Relaxed structures from a DFT study of an adlayer of atomic C on Si-terminated C54-TiSi2(111)

They can include metastable forms and reference structures, such as a clean host or a free molecule. Learned potentials proposed many of the starting structures, and made any amorphous part.

A slab (CSi48Ti24), relaxed in rev-vdW-DF2 with the first 30 atoms held:
73
Lattice="11.8869 0 0 -3.2621 11.4608 0 0 0 20" pbc="T T F"
Si 0.07 2.651 6
Si 6.014 2.651 6
Si 2.945 6.471 6
Si 8.889 6.471 6
Si -0.123 10.292 6
Si 5.82 10.292 6
Si 3.042 1.896 6.934
Si 8.986 1.896 6.934
Si -0.026 5.716 6.934
Si 5.917 5.716 6.934
Si 2.849 9.536 6.934
Si 8.792 9.536 6.934
Ti 5.072 0.384 7.256
Ti 11.016 0.384 7.256
Ti 2.004 4.204 7.256
Ti 7.947 4.204 7.256
Ti -1.065 8.024 7.256
Ti 4.879 8.024 7.256
Ti -0.968 3.448 8.19
Ti 4.975 3.448 8.19
Ti 1.907 7.269 8.19
Ti 7.85 7.269 8.19
Ti -1.162 11.089 8.19
Ti 4.782 11.089 8.19
Si 1.062 1.936 8.512
Si 7.005 1.936 8.512
Si 3.937 5.757 8.512
Si 9.88 5.757 8.512
Si 0.868 9.577 8.512
Si 6.812 9.577 8.512
Si 0.917 5.051 9.431
Si 4.006 1.212 9.459
Si 9.951 1.199 9.451
Si 6.894 5.028 9.463
Si -2.135 8.846 9.458
Si 3.797 8.845 9.455
Si 8.871 3.436 9.727
Si 2.9 3.451 9.712
Si -0.144 7.278 9.727
Si 2.724 11.093 9.724
Si 8.666 11.08 9.724
Si 5.814 7.276 9.751
Si -0.068 2.685 10.523
Si 8.767 6.514 10.539
Si 5.697 10.311 10.537
Si -0.254 10.368 10.533
Si 5.906 2.69 10.557
Si 2.834 6.573 10.641
Ti 1.986 1.203 11.119
Ti 7.951 1.151 11.096
Ti -1.071 5.01 11.122
Ti 7.752 8.817 11.134
Ti 1.758 8.861 11.055
Ti 4.886 4.981 11.194
Ti 10.872 0.42 11.896
Ti 4.966 0.469 11.914
Ti 1.832 4.246 11.909
Ti 7.824 4.274 11.887
Ti -1.147 8.074 11.905
Ti 4.723 8.054 11.903
Si 0.916 6.591 12.244
Si 3.61 10.344 12.236
Si -2.286 10.38 12.237
Si 9.727 2.722 12.264
Si 6.696 6.575 12.32
Si 3.825 2.671 12.404
Si 6.301 2.527 12.902
Si 0.164 2.57 12.885
C 3.662 4.398 12.887
Si 9.049 6.431 12.891
Si 0.062 10.238 12.888
Si 5.944 10.231 12.897
Si 3.346 6.163 13.152

A slab (CSi48Ti24), relaxed in rev-vdW-DF2 with the first 30 atoms held:
73
Lattice="11.8869 0 0 -3.2621 11.4608 0 0 0 20" pbc="T T F"
Si 0.07 2.651 6
Si 6.014 2.651 6
Si 2.945 6.471 6
Si 8.889 6.471 6
Si -0.123 10.292 6
Si 5.82 10.292 6
Si 3.042 1.896 6.934
Si 8.986 1.896 6.934
Si -0.026 5.716 6.934
Si 5.917 5.716 6.934
Si 2.849 9.536 6.934
Si 8.792 9.536 6.934
Ti 5.072 0.384 7.256
Ti 11.016 0.384 7.256
Ti 2.004 4.204 7.256
Ti 7.947 4.204 7.256
Ti -1.065 8.024 7.256
Ti 4.879 8.024 7.256
Ti -0.968 3.448 8.19
Ti 4.975 3.448 8.19
Ti 1.907 7.269 8.19
Ti 7.85 7.269 8.19
Ti -1.162 11.089 8.19
Ti 4.782 11.089 8.19
Si 1.062 1.936 8.512
Si 7.005 1.936 8.512
Si 3.937 5.757 8.512
Si 9.88 5.757 8.512
Si 0.868 9.577 8.512
Si 6.812 9.577 8.512
Si 3.999 1.215 9.447
Si 6.845 5.044 9.432
Si 9.978 1.221 9.464
Si 0.928 5.029 9.465
Si -2.145 8.836 9.457
Si 3.799 8.855 9.454
Si 8.846 3.436 9.722
Si 2.937 3.46 9.733
Si -0.145 7.28 9.728
Si 5.791 7.287 9.736
Si 2.719 11.101 9.727
Si 8.689 11.081 9.728
Si 0.01 2.716 10.518
Si 2.812 6.538 10.535
Si 8.757 6.495 10.519
Si -0.257 10.331 10.547
Si 5.716 10.329 10.533
Si 5.888 2.714 10.687
Ti 1.998 1.178 11.133
Ti 7.975 1.197 11.096
Ti 4.845 5.03 11.075
Ti 1.802 8.839 11.127
Ti 7.738 8.803 11.136
Ti -1.096 4.975 11.165
Ti 4.877 0.399 11.907
Ti 10.924 0.436 11.877
Ti 1.897 4.263 11.904
Ti 7.784 4.264 11.899
Ti -1.201 8.071 11.895
Ti 4.718 8.115 11.897
Si 3.932 2.787 12.184
Si 0.749 6.562 12.242
Si 9.748 2.706 12.343
Si 6.619 6.553 12.284
Si -2.32 10.36 12.268
Si 3.622 10.42 12.29
Si 0.217 2.605 12.895
Si 3.091 6.436 12.892
Si 8.951 6.484 12.875
Si 0.004 10.193 12.92
Si 5.962 10.289 12.897
C 8.015 2.524 12.95
Si 6.497 1.667 13.265

A slab (C3Si48Ti24), relaxed in rev-vdW-DF2 with the first 30 atoms held:
75
Lattice="11.8869 0 0 -3.2621 11.4608 0 0 0 20" pbc="T T F"
Si 0.07 2.651 6
Si 6.014 2.651 6
Si 2.945 6.471 6
Si 8.889 6.471 6
Si -0.123 10.292 6
Si 5.82 10.292 6
Si 3.042 1.896 6.934
Si 8.986 1.896 6.934
Si -0.026 5.716 6.934
Si 5.917 5.716 6.934
Si 2.849 9.536 6.934
Si 8.792 9.536 6.934
Ti 5.072 0.384 7.256
Ti 11.016 0.384 7.256
Ti 2.004 4.204 7.256
Ti 7.947 4.204 7.256
Ti -1.065 8.024 7.256
Ti 4.879 8.024 7.256
Ti -0.968 3.448 8.19
Ti 4.975 3.448 8.19
Ti 1.907 7.269 8.19
Ti 7.85 7.269 8.19
Ti -1.162 11.089 8.19
Ti 4.782 11.089 8.19
Si 1.062 1.936 8.512
Si 7.005 1.936 8.512
Si 3.937 5.757 8.512
Si 9.88 5.757 8.512
Si 0.868 9.577 8.512
Si 6.812 9.577 8.512
Si 3.995 1.219 9.43
Si 0.937 5.049 9.437
Si -2.14 8.858 9.423
Si 9.966 1.192 9.457
Si 6.889 5.004 9.452
Si 3.826 8.833 9.458
Si 8.886 3.435 9.737
Si 2.913 3.451 9.704
Si -0.159 7.275 9.703
Si 5.817 7.261 9.731
Si 2.729 11.091 9.719
Si 8.682 11.08 9.712
Si -0.09 2.691 10.518
Si 8.747 6.467 10.527
Si 5.715 10.299 10.555
Si -0.269 10.394 10.61
Si 5.908 2.705 10.668
Si 2.825 6.578 10.668
Ti 1.957 1.241 11.045
Ti -1.06 5.013 11.126
Ti 4.857 4.997 11.073
Ti 7.776 8.792 11.094
Ti 1.772 8.882 11.12
Ti 7.973 1.118 11.175
Ti 4.926 0.374 11.92
Ti 10.945 0.409 11.886
Ti 1.896 4.247 11.91
Ti 7.809 4.207 11.895
Ti -1.202 8.032 11.908
Ti 4.791 8.065 11.906
Si -2.142 10.386 12.233
Si 9.768 2.712 12.291
Si 6.675 6.501 12.284
Si 3.964 2.644 12.387
Si 0.932 6.507 12.402
Si 3.643 10.252 12.431
C 6.774 0.528 12.891
Si 0.223 2.586 12.87
C 3.763 4.362 12.854
Si 9.011 6.368 12.886
C 0.649 8.214 12.862
Si 6.131 10.133 12.892
Si 0.254 9.962 13.136
Si 6.523 2.286 13.185
Si 3.541 6.12 13.163

A slab (C3Si48Ti24), relaxed in rev-vdW-DF2 with the first 30 atoms held:
75
Lattice="11.8869 0 0 -3.2621 11.4608 0 0 0 20" pbc="T T F"
Si 0.07 2.651 6
Si 6.014 2.651 6
Si 2.945 6.471 6
Si 8.889 6.471 6
Si -0.123 10.292 6
Si 5.82 10.292 6
Si 3.042 1.896 6.934
Si 8.986 1.896 6.934
Si -0.026 5.716 6.934
Si 5.917 5.716 6.934
Si 2.849 9.536 6.934
Si 8.792 9.536 6.934
Ti 5.072 0.384 7.256
Ti 11.016 0.384 7.256
Ti 2.004 4.204 7.256
Ti 7.947 4.204 7.256
Ti -1.065 8.024 7.256
Ti 4.879 8.024 7.256
Ti -0.968 3.448 8.19
Ti 4.975 3.448 8.19
Ti 1.907 7.269 8.19
Ti 7.85 7.269 8.19
Ti -1.162 11.089 8.19
Ti 4.782 11.089 8.19
Si 1.062 1.936 8.512
Si 7.005 1.936 8.512
Si 3.937 5.757 8.512
Si 9.88 5.757 8.512
Si 0.868 9.577 8.512
Si 6.812 9.577 8.512
Si 0.951 5.049 9.433
Si 6.889 5.041 9.425
Si -2.156 8.86 9.428
Si 4.012 1.194 9.452
Si 9.964 1.193 9.455
Si 3.817 8.829 9.456
Si 2.913 3.429 9.693
Si 8.851 3.425 9.688
Si -0.149 7.286 9.73
Si 5.819 7.268 9.734
Si 2.746 11.084 9.732
Si 8.672 11.087 9.714
Si 5.867 2.637 10.532
Si -0.089 2.688 10.53
Si 5.67 10.318 10.534
Si 8.755 6.548 10.627
Si -0.231 10.392 10.639
Si 2.858 6.551 10.669
Ti 1.967 1.208 11.025
Ti 7.706 8.854 11.047
Ti 7.954 1.165 11.097
Ti 1.784 8.835 11.111
Ti -1.053 5.019 11.195
Ti 4.914 4.962 11.167
Ti 4.964 0.409 11.911
Ti 10.968 0.421 11.92
Ti 7.81 4.216 11.878
Ti 1.886 4.253 11.877
Ti -1.201 7.992 11.948
Ti 4.802 8.024 11.905
Si -2.138 10.349 12.214
Si 6.867 6.571 12.277
Si 3.665 10.332 12.263
Si 3.769 2.58 12.43
Si 9.771 2.614 12.414
Si 0.954 6.509 12.399
Si 0.367 2.498 12.864
Si 6.256 2.484 12.869
C 3.717 4.328 12.88
C 9.625 4.357 12.865
C 0.657 8.214 12.864
Si 6.022 10.217 12.88
Si 0.319 9.969 13.146
Si 3.493 6.091 13.193
Si 9.256 6.113 13.159

A slab (C3Si48Ti24), relaxed in rev-vdW-DF2 with the first 30 atoms held:
75
Lattice="11.8869 0 0 -3.2621 11.4608 0 0 0 20" pbc="T T F"
Si 0.07 2.651 6
Si 6.014 2.651 6
Si 2.945 6.471 6
Si 8.889 6.471 6
Si -0.123 10.292 6
Si 5.82 10.292 6
Si 3.042 1.896 6.934
Si 8.986 1.896 6.934
Si -0.026 5.716 6.934
Si 5.917 5.716 6.934
Si 2.849 9.536 6.934
Si 8.792 9.536 6.934
Ti 5.072 0.384 7.256
Ti 11.016 0.384 7.256
Ti 2.004 4.204 7.256
Ti 7.947 4.204 7.256
Ti -1.065 8.024 7.256
Ti 4.879 8.024 7.256
Ti -0.968 3.448 8.19
Ti 4.975 3.448 8.19
Ti 1.907 7.269 8.19
Ti 7.85 7.269 8.19
Ti -1.162 11.089 8.19
Ti 4.782 11.089 8.19
Si 1.062 1.936 8.512
Si 7.005 1.936 8.512
Si 3.937 5.757 8.512
Si 9.88 5.757 8.512
Si 0.868 9.577 8.512
Si 6.812 9.577 8.512
Si 4.007 1.208 9.449
Si 0.932 5.048 9.44
Si 6.872 5.027 9.429
Si -2.153 8.854 9.432
Si 9.984 1.206 9.459
Si 3.815 8.837 9.454
Si 8.852 3.423 9.71
Si 2.928 3.457 9.716
Si -0.153 7.284 9.709
Si 5.814 7.278 9.742
Si 2.74 11.103 9.735
Si 8.693 11.081 9.713
Si -0.023 2.728 10.49
Si 8.746 6.481 10.52
Si 5.713 10.304 10.54
Si -0.248 10.398 10.63
Si 5.876 2.664 10.681
Si 2.833 6.559 10.678
Ti 1.95 1.229 11.065
Ti 7.988 1.173 11.08
Ti 4.883 4.98 11.102
Ti 7.755 8.813 11.138
Ti 1.79 8.861 11.12
Ti -1.082 5.002 11.152
Ti 4.906 0.38 11.927
Ti 10.983 0.395 11.876
Ti 7.801 4.234 11.891
Ti 1.894 4.254 11.902
Ti -1.181 8.034 11.902
Ti 4.736 8.067 11.897
Si -2.121 10.371 12.245
Si 3.903 2.651 12.331
Si 9.77 2.673 12.309
Si 6.647 6.548 12.308
Si 3.655 10.381 12.308
Si 0.938 6.499 12.401
C 8.043 2.485 12.935
Si 0.222 2.583 12.87
C 3.787 4.346 12.888
Si 8.974 6.426 12.879
C 0.666 8.206 12.869
Si 5.995 10.265 12.899
Si 0.305 9.953 13.141
Si 3.522 6.099 13.183
Si 6.579 1.549 13.286

A slab (C3Si48Ti24), relaxed in rev-vdW-DF2 with the first 30 atoms held:
75
Lattice="11.8869 0 0 -3.2621 11.4608 0 0 0 20" pbc="T T F"
Si 0.07 2.651 6
Si 6.014 2.651 6
Si 2.945 6.471 6
Si 8.889 6.471 6
Si -0.123 10.292 6
Si 5.82 10.292 6
Si 3.042 1.896 6.934
Si 8.986 1.896 6.934
Si -0.026 5.716 6.934
Si 5.917 5.716 6.934
Si 2.849 9.536 6.934
Si 8.792 9.536 6.934
Ti 5.072 0.384 7.256
Ti 11.016 0.384 7.256
Ti 2.004 4.204 7.256
Ti 7.947 4.204 7.256
Ti -1.065 8.024 7.256
Ti 4.879 8.024 7.256
Ti -0.968 3.448 8.19
Ti 4.975 3.448 8.19
Ti 1.907 7.269 8.19
Ti 7.85 7.269 8.19
Ti -1.162 11.089 8.19
Ti 4.782 11.089 8.19
Si 1.062 1.936 8.512
Si 7.005 1.936 8.512
Si 3.937 5.757 8.512
Si 9.88 5.757 8.512
Si 0.868 9.577 8.512
Si 6.812 9.577 8.512
Si 3.994 1.205 9.435
Si 9.94 1.215 9.425
Si 0.91 5.044 9.421
Si 6.892 5.005 9.466
Si -2.12 8.851 9.452
Si 3.838 8.852 9.461
Si 8.882 3.448 9.715
Si 2.911 3.467 9.727
Si -0.142 7.287 9.712
Si 5.826 7.255 9.732
Si 2.715 11.08 9.701
Si 8.674 11.093 9.716
Si 5.888 2.661 10.546
Si 8.749 6.527 10.544
Si 5.744 10.328 10.509
Si -0.07 2.736 10.624
Si 2.849 6.556 10.642
Si -0.269 10.351 10.684
Ti -1.109 5.047 11.033
Ti 1.816 8.858 11.044
Ti 1.988 1.216 11.128
Ti 7.959 1.156 11.12
Ti 7.74 8.818 11.127
Ti 4.883 4.958 11.198
Ti 4.985 0.429 11.917
Ti 10.886 0.4 11.904
Ti 1.819 4.201 11.94
Ti 7.905 4.231 11.893
Ti -1.173 8.027 11.924
Ti 4.784 8.015 11.887
Si 0.9 6.545 12.245
Si 9.958 2.751 12.253
Si 6.735 6.513 12.283
Si -2.199 10.305 12.332
Si 3.684 10.335 12.277
Si 3.831 2.656 12.431
C 0.875 0.532 12.895
Si 6.302 2.55 12.88
C 3.643 4.395 12.896
Si 9.083 6.372 12.905
C 1.958 10.089 12.888
Si 6.003 10.144 12.902
Si 0.468 2.273 13.158
Si 3.349 6.169 13.17
Si 0.502 9.165 13.325

A slab (C6Si48Ti24), relaxed in rev-vdW-DF2 with the first 30 atoms held:
78
Lattice="11.8869 0 0 -3.2621 11.4608 0 0 0 20" pbc="T T F"
Si 0.07 2.651 6
Si 6.014 2.651 6
Si 2.945 6.471 6
Si 8.889 6.471 6
Si -0.123 10.292 6
Si 5.82 10.292 6
Si 3.042 1.896 6.934
Si 8.986 1.896 6.934
Si -0.026 5.716 6.934
Si 5.917 5.716 6.934
Si 2.849 9.536 6.934
Si 8.792 9.536 6.934
Ti 5.072 0.384 7.256
Ti 11.016 0.384 7.256
Ti 2.004 4.204 7.256
Ti 7.947 4.204 7.256
Ti -1.065 8.024 7.256
Ti 4.879 8.024 7.256
Ti -0.968 3.448 8.19
Ti 4.975 3.448 8.19
Ti 1.907 7.269 8.19
Ti 7.85 7.269 8.19
Ti -1.162 11.089 8.19
Ti 4.782 11.089 8.19
Si 1.062 1.936 8.512
Si 7.005 1.936 8.512
Si 3.937 5.757 8.512
Si 9.88 5.757 8.512
Si 0.868 9.577 8.512
Si 6.812 9.577 8.512
Si 4.022 1.204 9.427
Si 9.965 1.204 9.427
Si 0.953 5.024 9.427
Si 6.897 5.024 9.427
Si -2.115 8.844 9.426
Si 3.828 8.844 9.427
Si 2.934 3.443 9.699
Si 8.878 3.444 9.699
Si -0.134 7.264 9.699
Si 5.809 7.263 9.698
Si 2.74 11.083 9.698
Si 8.684 11.084 9.699
Si -0.072 2.696 10.635
Si 5.871 2.696 10.635
Si 2.802 6.516 10.636
Si 8.746 6.516 10.636
Si -0.266 10.337 10.636
Si 5.677 10.336 10.635
Ti 2.005 1.208 11.097
Ti 7.948 1.208 11.097
Ti -1.064 5.028 11.097
Ti 4.88 5.028 11.097
Ti 1.812 8.849 11.097
Ti 7.755 8.848 11.097
Ti 4.984 0.334 11.91
Ti 10.928 0.334 11.91
Ti 1.916 4.154 11.91
Ti 7.859 4.154 11.91
Ti -1.153 7.975 11.91
Ti 4.791 7.974 11.91
Si 4.007 2.607 12.398
Si 9.952 2.607 12.398
Si 0.94 6.427 12.399
Si 6.884 6.427 12.399
Si -2.127 10.248 12.399
Si 3.814 10.247 12.399
C 0.906 0.511 12.839
C 6.85 0.512 12.838
C 3.781 4.331 12.839
C 9.724 4.332 12.839
C 0.712 8.151 12.839
C 6.656 8.153 12.838
Si 0.601 2.25 13.182
Si 6.543 2.251 13.181
Si 3.476 6.07 13.182
Si 9.419 6.07 13.182
Si 0.408 9.89 13.182
Si 6.349 9.892 13.181

A slab (C6Si48Ti24), relaxed in rev-vdW-DF2 with the first 30 atoms held:
78
Lattice="11.8869 0 0 -3.2621 11.4608 0 0 0 20" pbc="T T F"
Si 0.07 2.651 6
Si 6.014 2.651 6
Si 2.945 6.471 6
Si 8.889 6.471 6
Si -0.123 10.292 6
Si 5.82 10.292 6
Si 3.042 1.896 6.934
Si 8.986 1.896 6.934
Si -0.026 5.716 6.934
Si 5.917 5.716 6.934
Si 2.849 9.536 6.934
Si 8.792 9.536 6.934
Ti 5.072 0.384 7.256
Ti 11.016 0.384 7.256
Ti 2.004 4.204 7.256
Ti 7.947 4.204 7.256
Ti -1.065 8.024 7.256
Ti 4.879 8.024 7.256
Ti -0.968 3.448 8.19
Ti 4.975 3.448 8.19
Ti 1.907 7.269 8.19
Ti 7.85 7.269 8.19
Ti -1.162 11.089 8.19
Ti 4.782 11.089 8.19
Si 1.062 1.936 8.512
Si 7.005 1.936 8.512
Si 3.937 5.757 8.512
Si 9.88 5.757 8.512
Si 0.868 9.577 8.512
Si 6.812 9.577 8.512
Si 4.013 1.215 9.423
Si 9.919 1.194 9.432
Si 0.955 5.033 9.426
Si -2.12 8.854 9.419
Si 6.869 5.009 9.454
Si 3.834 8.836 9.453
Si 2.91 3.44 9.713
Si 8.881 3.441 9.742
Si -0.146 7.279 9.683
Si 5.807 7.273 9.721
Si 2.752 11.091 9.735
Si 8.667 11.067 9.675
Si -0.086 2.599 10.597
Si 8.732 6.481 10.591
Si 2.828 6.593 10.626
Si -0.224 10.378 10.566
Si 5.874 2.703 10.668
Si 5.685 10.314 10.7
Ti 1.987 1.192 11.041
Ti 7.779 8.804 11
Ti 7.955 1.143 11.134
Ti -1.017 5.015 11.089
Ti 4.824 4.994 11.078
Ti 1.756 8.87 11.115
Ti 10.982 0.311 11.896
Ti 4.941 0.363 11.909
Ti 1.785 4.139 11.921
Ti -1.155 7.994 11.887
Ti 4.777 8.014 11.918
Ti 7.805 4.197 12.015
Si 1.006 6.534 12.343
Si 3.72 10.266 12.315
Si -2.045 10.378 12.314
Si 3.956 2.627 12.38
Si 9.938 2.735 12.35
C -0.269 3.679 12.394
Si 6.648 6.54 12.423
C 8.122 9.908 12.817
C 6.839 0.488 12.898
C 3.739 4.336 12.864
C 0.676 8.2 12.89
Si 9.333 6.272 13.044
Si 0.563 2.116 13.136
Si 6.476 2.208 13.195
Si 3.525 6.074 13.197
Si 0.318 9.935 13.2
Si 6.519 9.237 13.263
C 7.738 5.541 13.481

A slab (C7Si48Ti24), relaxed in rev-vdW-DF2 with the first 30 atoms held:
79
Lattice="11.8869 0 0 -3.2621 11.4608 0 0 0 20" pbc="T T F"
Si 0.07 2.651 6
Si 6.014 2.651 6
Si 2.945 6.471 6
Si 8.889 6.471 6
Si -0.123 10.292 6
Si 5.82 10.292 6
Si 3.042 1.896 6.934
Si 8.986 1.896 6.934
Si -0.026 5.716 6.934
Si 5.917 5.716 6.934
Si 2.849 9.536 6.934
Si 8.792 9.536 6.934
Ti 5.072 0.384 7.256
Ti 11.016 0.384 7.256
Ti 2.004 4.204 7.256
Ti 7.947 4.204 7.256
Ti -1.065 8.024 7.256
Ti 4.879 8.024 7.256
Ti -0.968 3.448 8.19
Ti 4.975 3.448 8.19
Ti 1.907 7.269 8.19
Ti 7.85 7.269 8.19
Ti -1.162 11.089 8.19
Ti 4.782 11.089 8.19
Si 1.062 1.936 8.512
Si 7.005 1.936 8.512
Si 3.937 5.757 8.512
Si 9.88 5.757 8.512
Si 0.868 9.577 8.512
Si 6.812 9.577 8.512
Si 4.019 1.214 9.425
Si 9.948 1.22 9.412
Si 0.962 5.033 9.427
Si 6.895 4.999 9.427
Si 3.825 8.827 9.423
Si -2.124 8.873 9.423
Si 2.947 3.458 9.706
Si 8.896 3.49 9.695
Si -0.14 7.273 9.687
Si 5.822 7.253 9.696
Si 2.714 11.047 9.672
Si 8.642 11.106 9.742
Si -0.043 2.762 10.631
Si 2.816 6.522 10.638
Si 8.782 6.548 10.619
Si -0.292 10.346 10.628
Si 5.67 10.284 10.631
Si 5.917 2.709 10.69
Ti 7.881 1.078 11.039
Ti 1.981 1.234 11.111
Ti 4.893 5.023 11.101
Ti -1.036 5.11 11.113
Ti 1.802 8.847 11.079
Ti 7.744 8.828 11.08
Ti 4.969 0.324 11.875
Ti 1.956 4.162 11.919
Ti 4.82 7.944 11.913
Ti -1.14 8.055 11.882
Ti 10.773 0.497 11.959
Ti 8.123 3.954 12.048
C 9.168 2.023 12.169
Si 4.051 2.609 12.428
Si 6.94 6.407 12.364
Si 0.951 6.452 12.386
Si 3.766 10.178 12.417
Si -2.186 10.287 12.36
Si 10.557 3.015 12.809
C 6.672 8.145 12.829
C 0.717 8.175 12.831
C 6.756 0.399 12.924
C 0.835 0.519 12.856
C 3.831 4.341 12.85
C 9.89 4.621 13.048
Si 3.485 6.072 13.188
Si 9.381 6.303 13.203
Si 0.391 9.916 13.151
Si 6.35 9.882 13.171
Si 6.56 2.136 13.269
Si 0.872 2.224 13.39

A slab (C7Si48Ti24), relaxed in rev-vdW-DF2 with the first 30 atoms held:
79
Lattice="11.8869 0 0 -3.2621 11.4608 0 0 0 20" pbc="T T F"
Si 0.07 2.651 6
Si 6.014 2.651 6
Si 2.945 6.471 6
Si 8.889 6.471 6
Si -0.123 10.292 6
Si 5.82 10.292 6
Si 3.042 1.896 6.934
Si 8.986 1.896 6.934
Si -0.026 5.716 6.934
Si 5.917 5.716 6.934
Si 2.849 9.536 6.934
Si 8.792 9.536 6.934
Ti 5.072 0.384 7.256
Ti 11.016 0.384 7.256
Ti 2.004 4.204 7.256
Ti 7.947 4.204 7.256
Ti -1.065 8.024 7.256
Ti 4.879 8.024 7.256
Ti -0.968 3.448 8.19
Ti 4.975 3.448 8.19
Ti 1.907 7.269 8.19
Ti 7.85 7.269 8.19
Ti -1.162 11.089 8.19
Ti 4.782 11.089 8.19
Si 1.062 1.936 8.512
Si 7.005 1.936 8.512
Si 3.937 5.757 8.512
Si 9.88 5.757 8.512
Si 0.868 9.577 8.512
Si 6.812 9.577 8.512
Si 4.008 1.213 9.439
Si 9.885 1.158 9.405
Si 0.939 5.03 9.433
Si 6.891 5.03 9.431
Si -2.108 8.847 9.439
Si 3.83 8.855 9.43
Si 2.906 3.454 9.699
Si 8.87 3.458 9.725
Si -0.139 7.262 9.722
Si 5.807 7.271 9.707
Si 2.744 11.092 9.716
Si 8.653 11.068 9.695
Si -0.235 2.53 10.344
Si 2.811 6.542 10.627
Si 5.857 2.7 10.655
Si 8.774 6.504 10.655
Si -0.276 10.355 10.654
Si 5.674 10.358 10.65
Ti 7.963 1.241 11.146
Ti 1.944 1.252 11.088
Ti 4.86 5.043 11.098
Ti 7.754 8.85 11.086
Ti 1.81 8.861 11.104
Ti -1.008 4.919 11.229
Ti 4.979 0.37 11.909
Ti 10.966 0.439 11.948
Ti 1.831 4.144 11.93
Ti 7.827 4.192 11.906
Ti -1.149 7.981 11.93
Ti 4.785 8 11.916
C -0.065 3.006 12.103
Si 0.977 6.479 12.376
Si 6.869 6.456 12.397
Si -2.169 10.196 12.433
Si 3.813 10.284 12.411
Si 3.944 2.604 12.457
Si 9.838 2.644 12.636
C 0.92 0.473 12.816
C 3.776 4.342 12.835
C 6.647 8.181 12.836
C 6.842 0.542 12.876
C 0.722 8.186 12.857
C 9.596 4.363 13.031
Si 6.536 2.285 13.2
Si 3.464 6.067 13.19
Si 9.351 6.122 13.218
Si 0.392 9.923 13.176
Si 6.377 9.928 13.17
Si 0.978 2.154 13.549

A slab (C9Si48Ti24), relaxed in rev-vdW-DF2 with the first 30 atoms held:
81
Lattice="11.8869 0 0 -3.2621 11.4608 0 0 0 20" pbc="T T F"
Si 0.07 2.651 6
Si 6.014 2.651 6
Si 2.945 6.471 6
Si 8.889 6.471 6
Si -0.123 10.292 6
Si 5.82 10.292 6
Si 3.042 1.896 6.934
Si 8.986 1.896 6.934
Si -0.026 5.716 6.934
Si 5.917 5.716 6.934
Si 2.849 9.536 6.934
Si 8.792 9.536 6.934
Ti 5.072 0.384 7.256
Ti 11.016 0.384 7.256
Ti 2.004 4.204 7.256
Ti 7.947 4.204 7.256
Ti -1.065 8.024 7.256
Ti 4.879 8.024 7.256
Ti -0.968 3.448 8.19
Ti 4.975 3.448 8.19
Ti 1.907 7.269 8.19
Ti 7.85 7.269 8.19
Ti -1.162 11.089 8.19
Ti 4.782 11.089 8.19
Si 1.062 1.936 8.512
Si 7.005 1.936 8.512
Si 3.937 5.757 8.512
Si 9.88 5.757 8.512
Si 0.868 9.577 8.512
Si 6.812 9.577 8.512
Si 3.998 1.205 9.399
Si 9.9 1.216 9.419
Si 0.922 5.047 9.441
Si 6.857 5.054 9.407
Si -2.123 8.842 9.419
Si 3.832 8.836 9.426
Si 2.858 3.423 9.71
Si 8.786 3.457 9.749
Si -0.113 7.324 9.727
Si 5.818 7.323 9.707
Si 2.747 11.081 9.69
Si 8.653 11.099 9.714
Si -0.016 2.635 10.433
Si 5.789 2.646 10.611
Si -0.228 10.332 10.636
Si 5.71 10.409 10.649
Si 2.842 6.571 10.719
Si 8.83 6.58 10.701
Ti 2.017 1.158 11.038
Ti 4.767 4.944 11.001
Ti 7.871 1.212 11.091
Ti 1.848 8.902 11.103
Ti 7.774 8.919 11.06
Ti -1.164 4.846 11.16
Ti 4.974 0.386 11.866
Ti 10.932 0.607 11.935
Ti 1.618 4.268 11.981
Ti 7.468 4.355 11.973
Ti 5.041 7.909 12.032
Ti -0.91 7.911 12.053
C -0.644 2.814 12.162
Si -2.086 10.243 12.331
Si 3.891 2.607 12.351
Si 3.86 10.289 12.355
Si 9.421 2.799 12.501
C 5.905 5.857 12.463
C 0.021 5.754 12.568
Si 7.468 6.823 12.733
C 0.896 0.492 12.802
C 3.542 4.303 12.818
Si 1.576 6.764 12.826
C 6.805 0.534 12.863
C 9.189 4.595 12.999
C 0.965 8.405 13.012
C 6.891 8.45 13.047
Si 6.383 2.251 13.188
Si 0.387 10.072 13.19
Si 6.355 10.129 13.163
Si 0.858 2.223 13.311
Si 4.225 5.852 13.416
Si -1.579 5.924 13.541
